Relaxed structures from a DFT study of a vacancy of O in GeO2 (P3121)

They can include metastable forms, forms that only their symmetry keeps from distorting, and reference structures, such as a clean host or a free molecule. Many lattices were held, and may come from another functional. Learned potentials proposed many of the starting structures, and made any amorphous part.

A supercell with the defect (42 Ge and 83 O atoms, charge +1, net moment 1 μB), relaxed in HSE06:
125
Lattice="-2.4936 4.3191 -11.3491 12.4682 -4.3191 0 -9.9746 -8.6383 0" pbc="T T T"
Ge -1.276 -1.959 -11.309
Ge -6.148 -1.928 -11.341
Ge 3.879 -1.976 -11.241
O 0.812 -4.638 -10.985
O 8.204 -0.392 -10.854
O -9.263 -4.71 -10.837
O -4.262 -4.711 -10.835
O -6.792 -0.399 -10.822
O -1.759 -0.393 -10.796
O 3.198 -0.436 -10.84
O -3.77 -7.314 -9.966
O -1.369 -3.095 -9.974
O -6.267 -2.987 -9.963
O -3.793 1.331 -9.976
O 1.213 1.327 -9.975
O 1.288 -7.247 -9.93
O 3.799 -2.95 -9.799
Ge -5.246 -4.299 -9.456
Ge 2.241 0.03 -9.456
Ge 7.229 0.014 -9.465
Ge -10.194 -4.3 -9.425
Ge -0.239 -4.278 -9.443
Ge 4.789 -4.316 -9.375
Ge -2.768 0.049 -9.428
O -1.072 -5.717 -9.018
O -6.268 -5.603 -8.939
O 3.732 -5.601 -8.876
O -3.749 -1.296 -8.943
O 1.237 -1.294 -8.931
O 6.225 -1.303 -8.942
O -1.282 3.071 -8.91
O 0.85 -3.892 -8.17
O -1.726 -8.231 -8.105
O -9.197 -3.899 -8.062
O -4.225 -3.901 -8.1
O 3.246 0.426 -8.094
O -1.753 0.455 -8.078
O 5.838 -3.928 -8.047
Ge -6.108 -6.674 -7.573
Ge -1.068 -6.722 -7.57
Ge -3.604 -2.369 -7.574
Ge 6.391 -2.353 -7.557
Ge 1.423 -2.349 -7.558
Ge 3.895 -6.688 -7.521
Ge -1.123 1.984 -7.55
O -4.463 -6.914 -7.073
O -1.95 -2.607 -7.084
O 8.042 -2.56 -7.061
O 0.525 1.732 -7.062
O 0.543 -6.998 -6.977
O -6.926 -2.603 -7.038
O 3.042 -2.624 -7.019
O -1.967 -5.993 -6.272
O 0.544 -10.34 -6.154
O -6.957 -6.033 -6.192
O 0.531 -1.755 -6.191
O -4.43 -1.713 -6.189
O 5.529 -1.701 -6.191
O 3.045 -6.072 -6.124
Ge -8.594 -6.285 -5.676
Ge -3.597 -6.262 -5.711
Ge 6.395 -6.252 -5.668
Ge -1.119 -1.97 -5.688
Ge 8.869 -1.944 -5.66
Ge 1.398 -6.311 -5.621
Ge 3.9 -1.963 -5.646
O 0.758 -4.768 -5.151
O -4.205 -4.721 -5.183
O 5.762 -4.718 -5.16
O -1.736 -0.433 -5.166
O 3.251 -0.423 -5.159
O 3.239 -9.076 -5.134
O -1.718 -9.044 -5.134
O -8.749 -7.353 -4.308
O -3.742 -7.326 -4.337
O -6.234 -3.005 -4.3
O -1.268 -3.039 -4.321
O 3.759 -3.005 -4.26
O 8.704 -3.036 -4.313
O 1.345 -7.298 -4.178
Ge -2.763 -8.655 -3.794
Ge 2.26 -8.708 -3.752
Ge 4.708 -4.408 -3.766
Ge 9.707 -4.36 -3.813
Ge -5.218 -4.328 -3.821
Ge -0.249 -4.338 -3.791
Ge 2.244 -0.027 -3.796
O -6.235 -5.652 -3.332
O 8.689 -5.67 -3.303
O -1.279 -5.648 -3.296
O 1.21 -1.321 -3.274
O 6.185 -1.32 -3.285
O 1.185 -9.971 -3.25
O 3.343 -8.447 -2.399
O -6.764 -8.234 -2.405
O -1.809 -8.234 -2.396
O 5.736 -3.954 -2.403
O 10.671 -3.957 -2.412
O -4.267 -3.938 -2.41
O 0.735 -3.928 -2.41
Ge -6.103 -6.697 -1.953
Ge 1.283 -11.057 -1.889
Ge -1.203 -6.69 -1.905
Ge -3.654 -2.393 -1.913
Ge 1.339 -2.379 -1.896
Ge 6.316 -2.393 -1.911
O -4.496 -6.927 -1.36
O -2.021 -2.616 -1.37
O 2.971 -2.613 -1.358
O 7.963 -2.594 -1.378
O 2.925 -11.315 -1.345
O 0.427 -6.945 -1.345
O 5.422 -7.216 -1.061
Ge 3.766 -7.642 -0.959
O -7.017 -5.984 -0.625
O 7.933 -6.027 -0.572
O 0.477 -10.352 -0.519
O -4.504 -10.348 -0.54
O -2.024 -5.993 -0.534
O 0.479 -1.719 -0.53
O 2.903 -6.246 -0.44
Ge 3.873 -10.689 -0.056
Ge -1.175 -10.578 -0.002
Ge -1.164 -1.938 -0.014
Ge 3.836 -1.935 -0.009
